Relaxed structures: amorphous La29Te71 oxide

A learned potential made each cell by melting and quenching, and DFT then relaxed it at 0 K.

A cell of the glass, with its volume free (La10O65Te25), relaxed in r2SCAN+rVV10:
100
Lattice="11.8752 0 0 0 11.8752 0 0 0 11.8752" pbc="T T T"
La 3.237 1.731 0.133
Te 3.463 9.889 0.15
O 2.186 3.878 0.15
Te 9.112 7.998 0.243
O 11.731 5.284 0.256
O 1.581 9.784 0.344
O 7.35 3.288 0.701
La 9.826 3.954 0.909
O 8.39 1.017 1.225
O 8.293 9.647 1.156
O 2.05 6.54 1.3
Te 6.586 1.482 1.37
O 4.652 3.262 1.364
Te 1.293 4.86 1.484
O 6.136 11.225 1.589
O 3.234 11.272 1.64
O 10.819 11.668 1.598
O 11.612 8.166 1.896
O 1.651 1.607 2.08
Te 6.713 9.604 2.314
La 0.695 10.633 2.48
O 10.882 2.694 2.645
O 9.922 5.563 2.648
Te 4.657 4.47 2.799
O 2.843 4.463 3.145
La 9.541 0.628 3.445
Te 4.142 11.816 3.401
Te 0.661 2.337 3.489
Te 0.237 7.295 3.469
O 7.593 4.414 3.64
O 7.893 7.351 3.55
O 7.353 1.674 3.657
O 7.767 10.389 3.673
O 4.953 10.146 3.768
O 10.427 10.163 3.845
O 5.098 3.233 4.144
O 11.859 0.733 4.181
Te 8.972 5.974 4.202
O 1.126 8.771 4.174
O 2.553 11.425 4.288
O 10.528 7.437 4.54
Te 7.119 3.056 4.889
Te 9.08 9.523 4.947
Te 5.495 7.289 5.061
O 9.131 2.64 5.377
O 4.818 0.505 5.453
O 8.979 11.289 5.699
O 6.499 8.639 5.912
Te 0.606 10.616 5.918
O 5.987 5.75 5.992
O 3.977 7.759 6.059
O 11.003 4.569 6.2
Te 3.657 1.597 6.509
La 4.592 10.098 6.454
O 10.966 9.566 6.696
Te 1.187 4.659 6.767
O 1.966 9.812 6.95
Te 9.759 3.436 7.101
O 8.216 4.468 7.154
O 5.065 2.443 7.342
O 0.232 11.864 7.304
O 0.969 2.987 7.479
Te 11.784 7.687 7.451
O 3.386 0.228 7.762
O 9.981 7.161 7.812
O 2.959 4.755 7.896
La 9.622 11.587 7.856
La 5.521 4.632 7.995
O 6.736 10.959 8.011
O 0.587 5.863 8.159
O 4.489 9.287 8.619
Te 3.538 7.636 8.888
O 0.393 8.553 9.027
O 10.128 4.492 9.085
La 1.737 10.91 9.129
Te 9.118 6.051 9.237
Te 7.16 9.296 9.193
O 8.948 9.872 9.163
O 5.08 6.647 9.271
Te 6.361 0.443 9.546
O 8.188 0.851 9.609
O 11.191 0.083 9.792
O 6.799 3.859 9.82
Te 2.316 4.359 9.804
Te 11.682 1.944 9.879
O 3.967 3.545 10.12
O 1.54 1.375 10.341
O 2.524 6.148 10.322
O 2.819 8.648 10.439
O 6.598 10.624 10.534
O 10.185 6.884 10.554
O 3.46 11.337 10.842
O 7.683 8.153 10.853
O 8.252 5.405 11.449
La 0.628 7.594 11.393
O 5.884 1.22 11.45
O 10.828 2.159 11.51
Te 6.529 4.632 11.461
O 10.439 9.205 11.587
La 9.61 11.457 11.65

A cell of the glass, with its volume free (La10O65Te25), relaxed in r2SCAN+rVV10:
100
Lattice="11.8365 0 0 0 11.8365 0 0 0 11.8365" pbc="T T T"
O 7.25 9.47 0.017
O 5.359 3.998 0.375
O 5.078 6.767 0.391
O 8.518 5.306 0.498
Te 3.598 7.896 0.533
Te 5.777 2.057 0.624
O 4.506 9.536 0.65
O 9.422 8.278 0.834
Te 11.28 8.016 0.895
Te 10.226 4.911 1.112
O 2.82 0.076 1.181
La 1.189 2.059 1.478
Te 3.935 4.65 1.492
O 11.533 10.014 1.75
O 10.889 1.229 1.854
O 8.587 11.489 1.948
Te 9.058 1.452 2.098
O 3.567 2.986 2.242
Te 4.34 11.218 2.329
O 6.348 2.16 2.401
O 0.644 4.22 2.426
O 10.437 6.263 2.432
La 7.848 9.314 2.455
O 7.126 7.03 2.702
O 5.048 5.043 3.038
O 3.242 10.062 3.231
Te 10.96 10.498 3.469
O 4.106 0.685 3.738
Te 1.118 5.547 3.659
O 9.887 8.962 3.72
O 6.03 10.122 3.748
O 9.27 3.987 3.807
O 9.088 1.268 4.03
O 1.104 1.555 3.998
Te 5.926 6.621 4.079
La 4.989 2.779 4.442
O 0.655 9.932 4.391
La 9.318 6.345 4.5
O 2.275 4.352 4.62
O 6.999 5.348 4.885
O 11.637 5.542 4.972
O 7.535 8.06 5.066
Te 9.26 2.809 5.23
La 2.362 11.463 5.157
Te 5.634 10.699 5.512
Te 1.072 2.487 5.634
O 2.715 6.804 5.59
O 7.47 2.692 5.769
O 4.642 4.778 5.929
O 2.905 2.164 5.991
Te 1.036 8.283 6.008
O 7.345 11.223 6.014
O 2.531 9.376 6.202
O 9.187 4.776 6.532
O 0.592 0.884 6.585
Te 2.977 5.268 6.607
O 5.598 9.176 6.62
O 5.4 1.681 6.852
O 9.46 7.337 6.88
Te 7.704 8.404 6.949
O 11.649 9.569 6.965
La 6.689 4.666 7.394
O 3.492 11.46 7.387
O 6.759 6.95 7.508
O 1.32 7.675 7.84
La 7.59 0.779 7.918
Te 10.12 5.679 7.937
O 3.86 6.397 8.112
Te 4.123 1.219 8.18
La 3.517 9.138 8.465
O 4.5 3.829 8.633
O 7.794 2.997 8.709
O 10.58 3.772 8.688
Te 11.612 8.88 8.799
La 0.135 0.606 8.913
O 5.601 0.326 9.053
O 1.431 2.586 9.067
O 10.373 10.487 9.124
O 8.723 5.609 9.169
O 1.2 10.079 9.24
O 9.717 1.329 9.368
Te 4.248 5.324 9.708
O 6.055 5.663 9.736
O 5.604 9.176 9.675
O 7.728 10.969 9.782
Te 9.25 3.088 9.916
O 8.86 8.434 9.868
Te 1.075 3.939 10.295
O 3.414 11.098 10.275
O 3.062 7.899 10.589
Te 9.236 10.031 10.732
Te 6.023 10.591 10.773
La 7.491 6.939 11.095
O 11.467 8.961 11.116
O 0.965 0.432 11.183
O 11.588 3.067 11.298
Te 2.048 10.787 11.496
O 7.37 1.987 11.565
O 2.394 3.557 11.62
O 11.123 6.105 11.731

A cell of the glass, with its volume free (La10O65Te25), relaxed in r2SCAN+rVV10:
100
Lattice="11.7672 0 0 0 11.7672 0 0 0 11.7672" pbc="T T T"
O 3.503 1.41 0.004
O 3.553 10.335 0.024
O 10.698 8.821 0.131
O 1.949 4.768 0.407
O 0.355 2.387 0.454
O 11.287 6.314 0.459
O 10.1 11.548 0.529
O 8.038 7.744 0.717
Te 0.197 4.309 0.826
O 4.634 4.436 0.951
Te 9.228 9.824 1.047
Te 4.662 0.536 1.184
O 3.108 7.374 1.204
O 5.94 1.97 1.41
O 8.986 2.444 1.537
Te 11.759 7.859 1.505
Te 0.021 0.2 1.582
Te 6.303 3.999 1.769
O 5.264 9.096 1.974
O 7.532 11.39 2.148
Te 8.272 6.627 2.232
O 11.7 10.212 2.324
O 6.399 6.048 2.37
Te 3.462 8.77 2.365
O 2.166 3.213 2.642
O 10.28 7.71 2.6
La 3.217 5.321 2.674
O 10.736 0.904 2.991
O 1.476 0.547 3.23
Te 9.333 2.593 3.338
O 5.244 3.808 3.44
O 7.807 3.784 3.488
O 1.019 6.298 3.519
O 7.879 7.955 3.518
O 3.775 7.515 3.791
Te 7.46 11.284 4.003
Te 1.446 2.285 4.065
O 9.301 10.317 4.12
O 5.548 0.57 4.214
O 8.343 1.199 4.324
O 1.035 8.877 4.622
La 11.668 10.89 4.728
La 5.914 7.598 4.916
Te 4.043 11.48 4.991
O 2.914 1.822 5.097
Te 9.425 8.531 5.061
Te 6.29 3.59 5.172
Te 1.466 7.136 5.165
O 9.178 6.103 5.287
O 3.049 4.928 5.362
O 6.275 5.393 5.51
O 4.752 9.735 5.457
O 7.835 8.7 6.047
O 11.41 1.143 6.09
O 9.288 3.17 6.225
O 11.564 7.087 6.237
Te 10.41 5.34 6.438
O 4.926 3.229 6.498
O 10.266 9.766 6.483
O 4.147 0.131 6.84
O 1.7 10.727 6.774
O 7.073 11.715 6.808
Te 3.096 3.899 6.929
Te 9.998 1.753 7.19
O 5.452 7.723 7.264
O 1.385 5.1 7.635
Te 1.771 0.605 7.751
O 2.328 7.658 7.825
La 3.86 9.46 7.817
O 9.558 5.776 8.029
La 0.121 9.081 8.132
O 11.126 2.893 8.232
La 8.237 9.871 8.18
Te 6.095 0.483 8.301
O 3.885 4.799 8.463
Te 5.96 6.753 8.791
O 0.364 11.757 8.847
O 5.736 10.431 8.904
Te 1.878 6.261 9.028
O 9.952 8.888 9.186
O 3.087 11.766 9.166
O 7.705 0.42 9.318
O 0.159 6.973 9.303
O 7.335 7.928 9.373
Te 7.568 3.77 9.505
O 1.616 2.55 9.738
O 1.971 9.449 9.76
O 4.715 7.659 9.869
Te 11.565 2.364 10.171
La 9.695 6.845 10.195
O 8.9 2.781 10.347
O 6.094 3.024 10.429
O 7.758 5.326 10.514
O 11.34 4.255 10.718
Te 2.159 11.015 10.732
La 3.646 3.511 10.771
O 8.139 10.165 11.327
La 5.904 9.178 11.405
O 5.806 11.606 11.646
La 7.915 1.024 11.694

A cell of the glass, with its volume free (La10O63Te24), relaxed in r2SCAN+rVV10:
97
Lattice="11.8154 0 0 0 11.8154 0 0 0 11.8154" pbc="T T T"
O 7.283 4.141 0.062
O 9.644 5.783 0.15
O 10.678 10.156 0.418
O 3.211 9.021 0.602
O 7.551 1.364 0.726
O 9.906 2.861 1.14
O 4.605 3.542 1.169
La 9.797 0.379 1.31
O 0.394 1.139 1.54
Te 7.281 7.544 1.539
O 8.996 8.23 1.549
Te 6.444 0.082 1.594
Te 2.818 2.894 1.743
O 11.612 6.004 1.673
O 1.328 10.408 1.857
La 11.284 8.601 2.247
La 7.798 3.452 2.342
O 7.902 10.928 2.278
O 7.634 5.972 2.47
Te 2.995 9.375 2.461
O 3.298 1.489 2.874
Te 11.579 4.497 2.914
O 1.806 7.982 2.878
O 6.223 1.342 2.965
O 2.547 4.228 3.041
Te 0.768 0.221 3.09
O 4.417 7.963 3.173
O 10.955 11.003 3.163
O 9.787 4.497 3.506
O 5.439 10.423 3.479
O 8.983 1.289 3.645
O 7.259 8.362 4.036
O 11.654 1.822 4.117
O 0.264 5.646 4.285
O 10.046 8.483 4.266
La 2.657 6.219 4.449
Te 5.517 8.857 4.52
La 8.84 10.419 4.451
O 4.991 5.83 4.623
O 7.211 4.1 4.65
La 8.989 6.514 4.727
La 4.883 0.693 4.772
Te 10.036 1.851 5.12
O 4.184 2.764 5.548
Te 1.671 9.881 5.596
O 3.289 10.848 5.589
Te 5.947 4.813 5.823
O 6.755 10.933 5.762
O 10.23 0.121 5.873
O 2.291 8.142 5.911
Te 2.337 2.91 6.01
O 2.548 4.722 6.446
O 7.19 6.243 6.371
O 11.744 2.803 6.706
O 9.96 6.771 6.92
O 5.838 1.104 7.123
O 0.988 10.36 7.237
O 7.127 8.878 7.322
O 4.907 6.84 7.401
Te 6.464 10.934 7.635
O 2.566 2.34 7.797
Te 10.649 3.582 8.038
Te 11.361 7.162 8.046
O 0.374 5.49 8.054
Te 6.601 7.27 8.164
O 9.795 1.892 8.251
O 8.087 11.501 8.27
La 11.193 11.802 8.268
Te 5.515 2.579 8.383
O 7.248 3.223 8.528
Te 3.646 8.276 8.454
La 2.345 4.49 9.129
O 2.699 6.9 9.22
O 0.133 3.223 9.404
O 5.339 8.272 9.415
O 10.538 9.955 9.418
O 10.435 6.739 9.685
O 1.228 0.066 9.793
Te 2.975 0.815 9.778
O 5.681 1.388 9.835
O 3.013 9.635 9.792
La 8.11 1.456 10.038
O 4.812 4.549 10.038
O 9.588 3.647 10.383
O 2.677 2.446 10.556
Te 8.215 5.273 10.751
O 10.523 1.175 10.884
Te 9.495 9.515 10.912
O 8.448 11.071 11.118
Te 1.938 10.134 11.262
Te 11.072 2.887 11.401
Te 11.472 6.143 11.42
O 7.273 6.859 11.525
O 3.102 11.653 11.535
O 2.644 5.063 11.629
O 11.787 7.916 11.716
Te 4.498 5.13 11.779

A cell of the glass, with its volume free (La10O65Te25), relaxed in r2SCAN+rVV10:
100
Lattice="11.8579 0 0 0 11.8579 0 0 0 11.8579" pbc="T T T"
La 10.824 4.148 0.009
Te 1.942 7.564 0.032
O 3.813 2.054 0.169
O 9.97 6.382 0.253
Te 5.078 11.514 0.56
O 8.429 3.853 0.929
Te 10.255 8.097 0.97
O 8.843 11.01 1.003
O 8.218 8.354 1.102
O 6.219 10.088 1.098
O 5.876 4.652 1.247
O 6.059 0.996 1.485
O 10.916 2.137 1.522
Te 2.534 1.91 1.556
Te 7.595 5.374 1.693
O 0.358 10.373 1.67
La 8.404 1.167 2.036
O 3.127 0.232 2.251
O 11.205 4.632 2.568
O 0.259 7.423 2.823
O 3.418 2.844 2.925
Te 11.327 2.804 3.23
O 7.482 4.697 3.454
O 9.53 6.714 3.539
O 6.344 7.367 3.518
Te 4.594 8.135 3.583
Te 7.512 9.432 3.638
O 9.543 2.519 3.726
La 5.214 4.022 3.835
La 0.482 9.631 3.935
O 5.609 9.802 3.869
O 2.869 9.894 3.877
O 7.703 11.365 3.86
O 3.621 6.022 3.982
Te 11.275 6.237 3.992
O 1.263 0.175 4.262
Te 3.103 11.705 4.298
O 6.73 1.979 4.362
Te 6.336 0.398 5.28
O 10.796 11.022 5.282
La 7.826 6.165 5.393
O 1.714 7.487 5.429
O 7.853 8.906 5.412
O 4.363 8.033 5.472
O 11.008 7.993 5.531
O 9.994 4.362 5.612
O 11.279 2.066 5.737
O 1.629 4.8 5.672
O 5.671 5.475 5.792
Te 3.22 6.368 5.795
Te 2.139 3.003 5.897
O 3.968 3.423 5.865
Te 9.069 2.697 5.984
Te 11.771 0.362 6.419
O 7.575 3.834 6.358
O 3.045 11.395 6.399
O 7.698 0.009 6.496
O 0.92 9.685 6.807
O 5.58 1.446 6.934
Te 0.256 7.934 7.082
La 9.159 10.168 7.133
O 9.219 6.046 7.52
La 5.625 3.903 7.591
O 10.369 0.285 7.669
O 1.953 2.847 7.737
Te 10.621 4.787 7.684
O 9.717 3.137 7.876
Te 2.642 10.46 7.995
O 10.662 8.539 8.193
Te 5.749 8.58 8.347
O 7.62 8.535 8.356
O 5.515 6.644 8.524
Te 5.862 0.499 8.665
O 1.399 11.548 8.839
O 3.969 11.611 8.919
O 7.493 1.844 9.022
O 4.983 2.065 9.342
O 10.457 5.057 9.63
O 8.636 11.206 9.555
Te 9.145 1.125 9.74
La 9.262 7.159 9.691
La 2.547 1.716 9.779
O 3.384 4.379 9.944
O 6.159 4.567 9.922
Te 1.654 5.041 9.865
O 2.444 7.172 10.128
O 5.361 8.723 10.134
O 0.86 3.347 10.489
Te 5.523 6.254 10.506
O 6.048 0.176 10.867
O 7.263 6.753 10.867
O 9.802 9.052 11.183
La 6.221 2.735 11.399
O 8.504 1.636 11.467
O 0.143 8.08 11.617
O 2.268 9.581 11.564
O 1.667 0.446 11.75
O 1.19 5.573 11.692
Te 7.913 9.832 11.748
Te 0.696 10.685 11.712
